Relaxed surfaces of GaCuTe2 (I-42d)

Miller indices refer to the conventional cell with roughly a = 6.0 Å, c = 11.9 Å. A slab's termination, or an adsorbate's site, needn't be the most stable one. Unless it was free, the lattice is the bulk crystal's, which may come from another functional.

A (001) slab (12 Cu, 12 Ga and 24 Te atoms), relaxed in r2SCAN+rVV10:
48
Lattice="5.9989 0 0 0 11.9979 0 0 0 32.1988" pbc="T T F"
Te 1.106 5.174 7.151
Te 5.118 7.261 7.242
Ga 3.104 6.156 8.681
Ga 1.732 10.759 8.818
Cu 0.442 3.593 8.94
Cu 5.994 8.918 8.971
Te 1.51 1.501 9.858
Te 4.402 10.583 10.031
Te 4.476 4.492 10.193
Te 1.59 7.538 10.346
Cu 0.052 0.066 11.417
Ga 2.925 2.868 11.587
Cu 0.012 5.953 11.64
Ga 3.182 9.07 11.761
Te 4.551 1.392 13.054
Te 1.525 4.519 13.114
Te 1.498 10.626 13.068
Te 4.593 7.412 13.191
Cu 3.041 0.007 14.575
Ga 5.998 2.977 14.6
Cu 3.011 5.98 14.599
Ga 0.078 9.032 14.632
Te 1.62 1.501 16.085
Te 4.448 4.499 16.099
Te 1.62 7.497 16.114
Te 4.448 10.498 16.099
Cu 3.011 3.019 17.6
Ga 5.998 6.021 17.598
Cu 3.041 8.992 17.624
Ga 0.078 11.965 17.566
Te 4.593 1.586 19.008
Te 1.525 4.479 19.084
Te 4.551 7.606 19.144
Te 1.498 10.37 19.13
Ga 3.182 11.927 20.438
Cu 0.012 3.045 20.559
Ga 2.925 6.13 20.611
Cu 0.052 8.933 20.781
Te 1.59 1.46 21.853
Te 4.476 4.506 22.006
Te 4.402 10.413 22.168
Te 1.51 7.497 22.341
Cu 5.994 0.081 23.227
Cu 0.442 5.406 23.258
Ga 1.732 10.238 23.381
Ga 3.104 2.843 23.518
Te 5.118 1.737 24.957
Te 1.106 3.825 25.047

A (102) slab (10 Cu, 10 Ga and 20 Te atoms), relaxed in r2SCAN+rVV10:
40
Lattice="5.9989 0 0 0 16.9402 0 0 0 22.8292" pbc="T T F"
Te 4.459 6.335 6.941
Te 4.44 10.541 6.871
Te 4.496 14.769 7.015
Te 4.462 2.086 7.083
Cu 5.611 4.242 7.683
Cu 5.595 8.465 7.674
Ga 5.626 12.541 7.79
Ga 5.678 16.891 7.858
Ga 3.171 6.38 9.147
Te 1.646 8.551 9.142
Cu 3.288 10.562 9.175
Cu 3.167 14.746 9.243
Ga 3.044 2.2 9.314
Te 1.505 4.294 9.304
Te 1.69 12.643 9.349
Te 1.681 16.844 9.444
Ga 0.17 8.478 11.298
Te 4.657 2.104 11.415
Cu 0.049 4.264 11.411
Te 4.581 6.359 11.432
Te 4.561 10.574 11.415
Te 4.581 14.789 11.397
Cu 0.049 16.884 11.418
Ga 0.17 12.67 11.531
Te 1.681 4.304 13.385
Ga 3.044 2.007 13.515
Te 1.69 8.505 13.48
Te 1.505 16.854 13.525
Cu 3.167 6.402 13.587
Cu 3.288 10.586 13.654
Te 1.646 12.597 13.687
Ga 3.171 14.768 13.682
Ga 5.678 4.257 14.971
Ga 5.626 8.607 15.04
Cu 5.611 16.906 15.146
Cu 5.595 12.683 15.156
Te 4.462 2.121 15.747
Te 4.496 6.379 15.815
Te 4.459 14.813 15.888
Te 4.44 10.607 15.959

A (110) slab (6 Cu, 6 Ga and 12 Te atoms), relaxed in r2SCAN+rVV10:
24
Lattice="7.3314 0 0 -2.4227 6.9195 0 0 0 24.964" pbc="T T F"
Te -0.049 2.55 6.826
Te 2.445 6.099 7.109
Ga 2.041 3.6 7.75
Cu 7.064 0.266 7.79
Cu -0.972 3.332 9.089
Ga 3.712 0.011 9.312
Te 3.843 2.642 9.348
Te -1.15 5.921 9.304
Te 0.11 2.55 11.304
Cu 2.514 3.447 11.393
Te 2.479 6.001 11.488
Ga -2.344 6.832 11.477
Te 3.69 2.541 13.476
Ga -1.133 3.372 13.487
Cu 1.303 6.906 13.571
Te -1.101 6.01 13.66
Te 2.631 6.102 15.616
Te 0.061 2.461 15.66
Ga 2.5 3.471 15.652
Cu -2.183 6.792 15.875
Ga 3.252 0.141 17.215
Cu 5.852 3.726 17.174
Te 3.656 2.639 17.855
Te -1.26 6.01 18.138

A (101) slab (6 Cu, 6 Ga and 12 Te atoms), relaxed in r2SCAN+rVV10 with the first 10 atoms held:
24
Lattice="5.9989 0 0 -2.9995 6.6897 0 0 0 29.7389" pbc="T T F"
Te -1.5 4.632 11.885
Cu 0 2.655 12.492
Te 4.569 0.646 13.162
Cu 2.999 5.328 13.833
Te 1.5 3.35 14.44
Ga 2.999 1.31 15.173
Te -1.57 5.991 15.843
Ga 0 3.983 16.514
Te 4.499 1.943 17.247
Cu 2.999 6.655 17.854
Te 4.066 3.216 7.44
Cu -0.04 4.489 8.223
Cu -0.367 1.836 8.81
Te 1.582 6.098 9.101
Ga 3.101 4.002 9.729
Te 1.46 2.039 10.496
Ga -0.004 6.665 11.149
Te 1.56 4.636 18.53
Cu 3.081 2.699 19.259
Te 1.593 0.656 19.729
Ga -0.007 5.226 20.58
Ga -0.414 1.108 21.264
Te 4.348 3.347 21.397
Te 1.498 5.925 22.573

A (111) slab (12 Cu, 12 Ga and 24 Te atoms), relaxed in r2SCAN+rVV10 with the first 19 atoms held:
48
Lattice="8.4838 0 0 -4.2419 12.6892 0 0 0 25.8006" pbc="T T F"
Ga 2.121 2.109 10.675
Cu 6.363 2.109 10.675
Te -2.171 9.879 11.128
Te 2.171 9.846 11.221
Ga 0 11.271 11.674
Cu 4.242 11.271 11.674
Te 0.05 6.352 12.127
Te 4.192 6.319 12.221
Ga -2.121 7.744 12.674
Cu 2.121 7.744 12.674
Te 6.313 2.825 13.127
Te 2.171 2.792 13.22
Ga 0 4.218 13.673
Cu 4.242 4.218 13.673
Te 4.292 11.988 14.126
Te -0.05 11.954 14.22
Cu 2.121 0.691 14.673
Ga 6.363 0.691 14.673
Te 2.071 8.461 15.126
Te -2.046 11.03 6.978
Te 2.087 11.027 7.132
Te 4.246 7.623 8.111
Ga 4.342 11.873 8.092
Cu -0.041 11.956 8.118
Te -0.151 7.543 8.176
Ga 2.008 8.883 8.725
Cu -2.157 9.063 8.662
Te 6.373 4.085 9.038
Te 2.067 4.172 9.079
Cu -0.082 5.489 9.693
Ga 4.301 5.513 9.67
Te 4.302 0.718 10.142
Te -0.056 0.677 10.23
Te -1.991 8.491 15.201
Ga 4.266 9.835 15.673
Cu 0.053 9.964 15.874
Ga 2.305 6.098 16.091
Cu 6.35 6.165 16.053
Te 4.384 4.676 16.261
Te 0.014 4.844 16.295
Cu 0.148 2.424 17.022
Te 6.407 1.344 17.203
Te 2.369 1.366 17.169
Cu 2.135 11.638 17.934
Ga -1.941 11.626 17.964
Te 4.288 10.329 18.238
Te 0.123 10.238 18.424
Ga 4.39 2.852 18.637

A (112) slab (6 Cu, 6 Ga and 12 Te atoms), relaxed in r2SCAN+rVV10 with the first 8 atoms held:
24
Lattice="7.3314 0 0 0 8.4838 0 0 0 22.085" pbc="T T F"
Te 0.021 4.192 10.59
Te 3.687 6.412 10.59
Te 7.295 0.05 10.671
Te 3.629 2.071 10.671
Cu 4.877 0 11.495
Cu 1.211 2.121 11.495
Ga 4.877 4.242 11.495
Ga 1.211 6.363 11.495
Te 6.117 2.143 7.067
Te 2.386 4.295 7.138
Te 6.056 6.288 7.106
Te 2.452 8.433 7.093
Ga 3.631 2.158 7.994
Cu 7.311 4.245 8.002
Cu 3.658 6.332 8.008
Ga 7.281 8.42 8.003
Te 1.294 1.86 14.089
Te 1.267 6.319 14.13
Te 4.662 8.352 14.102
Te 4.823 4.22 14.187
Ga 6.106 1.953 14.267
Cu 2.316 4.084 14.26
Cu 6.13 6.365 14.281
Ga 2.34 8.33 15.888

A (215) slab (12 Cu, 12 Ga and 24 Te atoms), relaxed in r2SCAN+rVV10 with the first 18 atoms held:
48
Lattice="11.2127 0 0 -3.1889 10.7497 0 0 0 24.7279" pbc="T T F"
Ga 3.189 5.989 10.457
Te 7.931 1.534 10.701
Cu 5.586 2.526 10.903
Te 7.177 8.91 11.168
Cu 4.794 9.813 11.349
Te -1.564 5.43 11.552
Ga 7.19 6.35 11.796
Te 0.795 1.878 11.977
Ga 9.587 2.887 12.242
Te -0.072 9.182 12.486
Cu -2.417 10.174 12.688
Te 2.363 5.808 12.953
Cu -0.021 6.711 13.135
Te 4.834 2.328 13.337
Ga 2.376 3.248 13.581
Te 4.005 9.526 13.762
Ga 1.584 10.535 14.027
Te 6.327 6.08 14.271
Te 6.573 7.883 6.886
Te 8.964 4.432 7.352
Te 0.206 0.911 7.923
Cu 6.958 5.72 8.108
Te -0.723 8.087 8.37
Ga 9.35 2.265 8.606
Cu 5.003 7.121 8.673
Ga 8.059 9.086 8.659
Te 1.698 4.712 8.787
Cu -0.717 5.575 9.094
Te 4.066 1.34 9.207
Cu 1.692 2.267 9.568
Te 3.218 8.567 9.799
Ga 0.671 9.624 9.944
Te 5.668 4.959 10.157
Cu 3.971 7.04 14.535
Ga 9.058 0.224 14.826
Te 8.676 2.775 14.772
Cu 6.146 3.656 15.102
Te 8.068 9.764 15.183
Te -1 6.476 15.549
Cu -0.536 4.048 15.62
Cu 1.925 0.402 16.036
Te 1.624 2.914 16.111
Ga 1.028 7.727 16.383
Ga 7.498 7.198 16.629
Te 1.026 10.319 16.603
Ga 3.692 4.357 16.875
Te 3.374 6.923 17.071
Te 5.823 3.371 17.603

A (211) slab (8 Cu, 8 Ga and 16 Te atoms), relaxed in r2SCAN+rVV10 with the first 12 atoms held:
32
Lattice="7.3314 0 0 -0.0316 11.2126 0 0 0 24.4651" pbc="T T F"
Cu 1.211 2.4 10.402
Te 6.125 3.182 10.668
Cu 7.3 9.608 11.057
Te 4.882 10.352 11.414
Ga 6.088 5.603 11.711
Te 3.613 6.422 12.1
Ga 4.877 1.598 12.366
Te 2.402 2.455 12.662
Cu 3.634 8.805 13.02
Te 1.216 9.587 13.286
Cu 2.423 4.8 13.674
Te 0.005 5.545 14.032
Te 4.731 0.75 7.401
Ga 6.644 10.125 7.811
Te 3.438 8.003 7.938
Cu 5.872 7.942 8.34
Te 2.238 3.909 8.573
Cu 4.41 2.747 8.903
Ga 3.509 10.383 9.106
Te 1.116 0.056 9.481
Ga 2.56 6.21 9.674
Te 0.077 7.209 10.121
Ga 1.331 0.769 14.43
Te 6.108 1.599 14.71
Ga 0.013 8.013 15.021
Cu 5.638 4.057 15.086
Te 4.853 8.839 15.296
Cu 4.419 0.054 15.763
Te 3.434 4.507 16.087
Ga 3.231 7.026 16.278
Te 2.36 0.887 16.763
Te 1.202 8.165 17.309

A (103) slab (16 Cu, 16 Ga and 32 Te atoms), relaxed in r2SCAN+rVV10 with the first 22 atoms held:
64
Lattice="11.2127 0 0 3.2095 11.5606 0 0 0 27.5407" pbc="T T F"
Te 4.042 3.547 11.656
Te 5.647 9.327 11.656
Cu 5.586 1.562 12.11
Cu 7.19 7.343 12.11
Te 7.969 2.384 12.525
Te 9.574 8.164 12.525
Cu 9.587 0.451 12.94
Cu 11.192 6.232 12.94
Te 0.72 1.357 13.394
Te 2.325 7.137 13.394
Ga 3.981 5.121 13.77
Ga 5.586 10.901 13.77
Te 4.797 0.298 14.185
Te 6.402 6.078 14.185
Ga 7.982 4.01 14.6
Ga 9.587 9.79 14.6
Te 10.441 4.884 14.977
Te 12.046 10.664 14.977
Cu 11.984 2.899 15.43
Cu 13.589 8.679 15.43
Te 3.155 3.721 15.845
Te 4.759 9.501 15.845
Te 4.8 3.512 7.353
Te 6.281 9.045 7.517
Ga 2.12 3.858 8.05
Te 8.813 2.348 8.25
Te 10.577 7.879 8.315
Ga 6.277 1.816 8.527
Ga 8.003 7.567 8.528
Cu 12.236 5.901 8.958
Te 3.328 7.005 8.951
Te 1.645 1.181 9.085
Cu 10.392 0.714 9.307
Cu 4.676 4.914 9.538
Cu 6.365 10.599 9.509
Te 7.081 5.738 10.133
Te 8.714 11.494 10.114
Ga 10.502 9.496 10.417
Ga 8.828 3.789 10.462
Te 11.25 4.686 10.94
Te 12.882 10.476 10.89
Ga 3.228 8.313 11.184
Ga 1.606 2.574 11.28
Cu 4.722 1.724 16.332
Cu 6.25 7.464 16.339
Te 7.141 2.577 16.633
Te 8.635 8.455 16.686
Ga 8.812 0.554 17.197
Ga 10.161 6.336 17.18
Te 12.585 7.421 17.42
Te 11.249 1.544 17.488
Ga 3.071 5.503 17.893
Ga 4.855 11.042 18.004
Cu 9.192 10.34 18.242
Te 4.105 0.446 18.475
Te 5.424 6.525 18.544
Cu 6.832 4.241 18.577
Cu 11.238 3.56 18.993
Cu 13.143 9.289 19.017
Ga 4.687 3.071 19.125
Te 9.244 5.076 19.245
Te 11.311 10.973 19.385
Te 4.253 9.233 19.799
Te 2.317 4.113 19.955

A (323) slab (14 Cu, 14 Ga and 28 Te atoms), relaxed in r2SCAN+rVV10 with the first 20 atoms held:
56
Lattice="11.2127 0 0 -4.773 12.4992 0 0 0 24.7622" pbc="T T F"
Te 0.885 9.649 10.495
Ga 0.021 7.169 10.723
Te -3.192 10.919 10.861
Cu 7.232 8.501 11.107
Te 3.981 12.271 11.334
Cu 3.23 9.834 11.49
Te 4.828 1.167 11.736
Ga -0.771 11.167 11.874
Te 0.864 2.48 12.03
Ga 0 0 12.258
Te 8 3.75 12.396
Cu 7.211 1.333 12.642
Te 3.961 5.102 12.87
Cu 3.21 2.665 13.026
Te 0.034 6.497 13.272
Ga -0.792 3.998 13.41
Te 7.283 7.81 13.566
Ga 6.419 5.33 13.794
Te 3.206 9.081 13.932
Cu 2.417 6.663 14.177
Te -1.515 10.358 6.8
Te 5.624 11.659 7.33
Te 6.386 0.389 7.734
Ga -2.943 8.649 7.954
Te 2.294 1.669 8.149
Ga 5.926 9.262 8.163
Cu 0.383 10.789 8.335
Cu -3.153 11.694 8.342
Te 9.644 3.061 8.473
Ga 8.784 0.654 8.833
Te 5.646 4.297 8.834
Ga 4.688 1.838 9.143
Te 1.565 5.62 9.251
Cu 0.76 3.172 9.545
Te -2.431 6.87 9.812
Cu 7.981 4.355 9.889
Ga 3.994 5.701 10.265
Te 4.791 8.262 10.283
Te -0.715 10.289 14.368
Cu -1.673 7.845 14.738
Te 6.409 11.806 14.829
Ga 5.592 9.219 14.971
Cu -2.335 12.018 15.048
Te 7.24 0.408 15.101
Cu 9.583 1.139 15.468
Te 3.142 1.896 15.568
Ga 5.697 2.305 15.688
Te -0.805 3.455 16.026
Ga 1.611 10.188 16.043
Ga 1.775 4.068 16.114
Te 6.506 4.651 16.376
Cu 8.959 5.485 16.418
Te 2.347 6.394 16.818
Cu 4.819 6.461 16.855
Te -2.236 7.784 17.243
Te 6.175 8.465 17.443

A (103) slab (16 Cu, 16 Ga and 32 Te atoms), relaxed in r2SCAN+rVV10:
64
Lattice="5.9989 0 0 0 21.6081 0 0 0 27.5407" pbc="T T F"
Te 4.89 9.16 7.291
Te 1.376 2.735 7.828
Te 4.562 13.672 7.869
Ga 5.693 11.351 8.19
Ga 1.798 0.009 8.439
Te 4.647 17.981 8.603
Te 1.544 7.11 8.697
Cu 2.471 4.756 8.83
Cu 5.682 15.707 8.876
Cu 3.188 9.019 9.175
Cu 0.078 20.027 9.34
Te 4.416 0.33 9.519
Te 1.736 11.089 9.762
Ga 5.86 2.5 9.902
Ga 3.112 13.336 10.047
Te 4.395 4.633 10.45
Te 1.608 15.43 10.461
Ga 3.284 17.506 10.74
Ga 0.107 6.672 10.81
Te 4.561 8.753 11.328
Te 1.63 19.529 11.289
Cu 3.057 0.01 11.644
Cu 0.109 10.758 11.721
Te 1.532 2.067 11.993
Te 4.705 12.868 12.107
Cu 2.971 4.124 12.503
Cu 0.14 14.958 12.508
Te 1.485 6.141 13.017
Te 4.6 16.939 12.978
Ga 3.049 8.244 13.427
Ga 0.092 19.062 13.376
Te 4.496 21.163 13.718
Te 1.496 10.341 13.823
Ga 0.049 1.652 14.114
Ga 3.092 12.443 14.164
Te 4.484 3.755 14.524
Te 1.601 14.565 14.563
Cu 5.971 5.772 15.038
Cu 3.14 16.546 15.033
Te 1.706 18.637 15.434
Te 4.532 7.829 15.548
Cu 3.108 20.746 15.82
Cu 0.058 9.886 15.896
Te 1.561 1.144 16.213
Te 4.63 11.976 16.252
Ga 3.107 3.224 16.731
Ga 0.285 13.999 16.801
Te 1.395 5.264 17.091
Te 4.608 16.075 17.08
Ga 0.112 18.168 17.494
Ga 2.861 7.396 17.639
Te 4.736 20.416 17.779
Te 1.416 9.566 18.022
Cu 3.077 11.477 18.201
Cu 0.188 0.877 18.365
Cu 5.47 5.14 18.71
Cu 2.682 15.797 18.665
Te 4.543 2.787 18.844
Te 1.648 13.524 18.938
Ga 4.797 9.888 19.102
Ga 2.693 20.153 19.351
Te 4.375 7.161 19.712
Te 1.563 17.833 19.672
Te 1.891 0.736 20.25

A (113) slab (16 Cu, 16 Ga and 32 Te atoms), relaxed in r2SCAN+rVV10 with the first 24 atoms held:
64
Lattice="8.4838 0 0 4.2419 17.4633 0 0 0 26.2769" pbc="T T F"
Cu 4.242 8.19 11.158
Ga 8.484 8.19 11.158
Te 6.313 14.388 11.487
Te 10.654 14.316 11.555
Ga 6.363 11.783 11.885
Cu 10.605 11.783 11.885
Te 4.292 0.518 12.214
Te 8.434 0.446 12.282
Cu 4.242 15.376 12.611
Ga 8.484 15.376 12.611
Te 2.071 4.111 12.94
Te 6.412 4.039 13.008
Ga 2.121 1.506 13.337
Cu 6.363 1.506 13.337
Te 8.434 7.632 13.734
Te 4.292 7.704 13.666
Ga 4.242 5.099 14.063
Cu 8.484 5.099 14.063
Te 10.555 11.297 14.392
Te 6.412 11.225 14.46
Ga 2.121 8.692 14.789
Cu 6.363 8.692 14.789
Te 4.292 14.89 15.119
Te 8.434 14.818 15.187
Te 10.606 9.474 7.745
Te 8.555 13.74 7.841
Te 4.278 13.868 7.857
Te 6.326 0.069 8.536
Cu 9.31 11.461 8.551
Te 6.444 17.323 8.622
Ga 3.401 11.6 8.677
Ga 10.563 14.96 8.949
Cu 6.466 14.794 8.959
Te 4.301 3.578 9.127
Te 8.543 3.588 9.197
Ga 8.559 0.983 9.647
Cu 4.209 1.07 9.67
Te 2.194 7.439 9.806
Te 6.355 7.195 9.993
Cu 2.224 4.058 10.421
Ga 6.355 4.555 10.387
Te 8.496 10.785 10.846
Te 4.221 10.691 10.965
Ga 4.23 12.275 15.534
Cu 8.492 12.245 15.655
Te 6.258 0.964 15.847
Te 2.161 0.869 16.008
Cu 6.348 15.762 16.245
Ga 8.445 2.192 16.395
Cu 4.194 2.263 16.409
Ga 10.612 15.78 16.434
Te 8.296 4.714 16.638
Te 4.224 4.728 16.677
Cu 2.002 5.792 17.015
Te 6.322 8.092 17.307
Te 2.13 8.29 17.425
Ga 8.333 9.629 17.643
Cu 4.329 9.516 17.697
Ga 6.386 14.047 17.961
Te 4.385 11.977 18.129
Te 8.501 12.104 18.256
Cu 10.743 13.248 18.427
Ga 6.27 5.419 18.627
Te 10.356 15.623 18.932
